Relaxed structures from a DFT study of these cases:
- solid Ga(py)Cl2H; molecular crystal, 4 formula units per primitive cell
- gaseous Ga(py)Cl2H; 4 formula units per primitive cell

They can include metastable forms, forms that only their symmetry keeps from distorting, and reference structures, such as a clean host or a free molecule. Many lattices were held, and may come from another functional.

The crystal (GaC5H6NCl2), relaxed in rev-vdW-DF2 with the lattice free:
{"group": "P-1", "cell": {"a": 7.913, "b": 8.45, "c": 13.379, "alpha": 87.15, "beta": 74.74, "gamma": 65.44}, "sites": [["C", "2i", 0.0123, 0.9618, 0.3091], ["C", "2i", 0.085, 0.2013, 0.5603], ["C", "2i", 0.098, 0.7221, 0.4557], ["C", "2i", 0.1414, 0.6652, 0.1035], ["C", "2i", 0.1982, 0.8893, 0.3208], ["C", "2i", 0.2236, 0.7717, 0.0499], ["C", "2i", 0.2421, 0.7672, 0.3949], ["C", "2i", 0.4073, 0.7467, 0.0543], ["C", "2i", 0.4134, 0.5125, 0.1647], ["C", "2i", 0.4967, 0.3848, 0.8873], ["Cl", "2i", 0.1318, 0.228, 0.0919], ["Cl", "2i", 0.1936, 0.4394, 0.7112], ["Cl", "2i", 0.3457, 0.9818, 0.822], ["Cl", "2i", 0.479, 0.6968, 0.5986], ["Ga", "2i", 0.1132, 0.3791, 0.2285], ["Ga", "2i", 0.3935, 0.9708, 0.6513], ["H", "2i", 0.0021, 0.3198, 0.8972], ["H", "2i", 0.0295, 0.9431, 0.7483], ["H", "2i", 0.1279, 0.6276, 0.5146], ["H", "2i", 0.1449, 0.8717, 0.0042], ["H", "2i", 0.2025, 0.2339, 0.5164], ["H", "2i", 0.2108, 0.2742, 0.3112], ["H", "2i", 0.3068, 0.9279, 0.2716], ["H", "2i", 0.3538, 0.408, 0.8807], ["H", "2i", 0.3873, 0.7073, 0.4057], ["H", "2i", 0.4752, 0.8288, 0.0128], ["H", "2i", 0.48, 0.9406, 0.4111], ["H", "2i", 0.4822, 0.4084, 0.2118], ["N", "2i", 0.1258, 0.0836, 0.6324], ["N", "2i", 0.2356, 0.5378, 0.1598]]}

A free molecule (5 C, 2 Cl, 1 Ga, 6 H and 1 N atoms), relaxed in rev-vdW-DF2:
15
pbc="F F F"
H -2.258 -1.181 2.142
H -0.709 -2.776 0.964
H -2.031 1.281 1.68
H 0.997 -1.84 -0.625
H -0.258 2.045 0.067
H 2.728 -0.367 -1.984
Cl 0.413 1.486 -3.271
Cl 2.559 2.557 -0.592
C -1.503 -0.813 1.444
C -0.648 -1.701 0.794
C -1.382 0.554 1.192
C 0.3 -1.194 -0.086
C -0.41 0.989 0.3
N 0.412 0.125 -0.323
Ga 1.79 0.835 -1.702

A free molecule (5 C, 2 Cl, 1 Ga, 6 H and 1 N atoms), relaxed in rev-vdW-DF2:
15
pbc="F F F"
H 1.158 -2.162 2.265
H -1.16 -2.411 1.319
H 2.577 -0.238 1.482
H -1.954 -0.731 -0.376
H 1.621 1.348 -0.219
H -1.635 2.874 -0.827
Cl 0.895 2.295 -2.715
Cl -2.255 0.464 -2.853
C 0.774 -1.447 1.535
C -0.512 -1.589 1.015
C 1.564 -0.382 1.106
C -0.967 -0.662 0.085
C 1.045 0.508 0.173
N -0.199 0.366 -0.322
Ga -0.954 1.766 -1.668
